Relaxed point defects in NiWN2 (P63/mmc)

Each is one defect in a periodic cell, named by the atoms that it adds and removes. Nearby atoms may have rearranged, and its site needn't be the most stable one. Unless it was free, the lattice is the bulk crystal's, which may come from another functional.

One N vacancy (N47Ni24W24, net moment 0.7 μB), relaxed in r2SCAN:
95
Lattice="0 -9.9418 0 8.663 4.9709 0 0 0 10.6194" pbc="T T T"
Ni 0 -9.914 0.034
Ni 0 -4.969 0.002
Ni 2.885 -4.978 -0.001
Ni 5.77 -4.966 0.001
Ni 2.893 0.005 0.001
Ni 5.778 -0.007 -0.001
Ni 1.366 -7.497 0.052
Ni 7.297 -2.526 0.052
N 1.431 -5.857 1.357
N 4.331 -5.827 1.355
N 0 -3.344 1.357
N 2.887 -3.343 1.357
N 5.809 -3.337 1.356
N 4.332 -0.856 1.355
N 7.232 -0.886 1.357
N 1.423 -0.834 1.355
N 2.854 1.634 1.356
N 5.776 1.628 1.357
N 7.24 4.137 1.355
W 5.786 -4.996 2.65
W 4.333 -2.517 2.649
W 2.877 -0.026 2.65
W 4.33 2.454 2.649
W 1.44 -7.491 2.656
W 0 -5.013 2.651
W 2.886 -5.003 2.651
W 1.442 -2.515 2.651
W 7.223 -2.52 2.656
W 0 -0.025 2.659
W 5.777 -0.032 2.651
W 7.221 2.456 2.651
N 4.33 -5.829 3.946
N 0 -3.341 3.949
N 2.888 -3.343 3.946
N 4.333 -0.858 3.946
N 5.775 1.627 3.946
N 0 -8.315 3.964
N 1.437 -5.833 3.961
N 5.782 -3.344 3.959
N 7.226 -0.862 3.961
N 1.443 -0.849 3.961
N 2.881 1.627 3.959
N 7.219 4.122 3.961
Ni 0 -9.924 5.326
Ni 1.436 -7.462 5.327
Ni 0 -4.974 5.313
Ni 2.888 -4.971 5.311
Ni 5.778 -4.97 5.313
Ni 1.442 -2.482 5.311
Ni 4.333 -2.486 5.309
Ni 7.227 -2.491 5.327
Ni 2.885 0.001 5.313
Ni 5.775 0 5.311
Ni 4.33 2.485 5.309
Ni 7.221 2.489 5.311
N 1.44 -9.08 6.688
N 0 -6.603 6.689
N 2.887 -6.598 6.672
N 5.779 -6.596 6.669
N 1.442 -4.117 6.67
N 4.336 -4.113 6.669
N 7.223 -4.109 6.688
N 0 -1.627 6.673
N 2.884 -1.625 6.669
N 5.776 -1.627 6.672
N 4.327 0.858 6.669
N 7.221 0.854 6.67
W 0 -9.912 7.986
W 1.448 -7.421 7.991
W 4.334 -7.421 7.964
W 0 -4.944 7.974
W 2.893 -4.939 7.966
W 5.781 -4.938 7.973
W 1.442 -2.457 7.967
W 7.215 -2.451 7.991
W 4.329 -2.45 7.964
W 2.882 0.033 7.973
W 5.77 0.032 7.966
W 7.221 2.514 7.967
N 1.434 -9.081 9.286
N 0 -6.606 9.283
N 2.909 -6.59 9.254
N 5.779 -6.599 9.266
N 1.446 -4.116 9.266
N 4.335 -4.11 9.265
N 7.229 -4.11 9.286
N 0 -1.642 9.263
N 2.884 -1.628 9.266
N 5.754 -1.619 9.254
N 4.328 0.861 9.265
N 7.217 0.855 9.266
Ni 4.305 -7.44 10.614
Ni 1.443 -2.479 10.617
Ni 4.358 -2.47 10.614
Ni 7.22 2.492 10.617
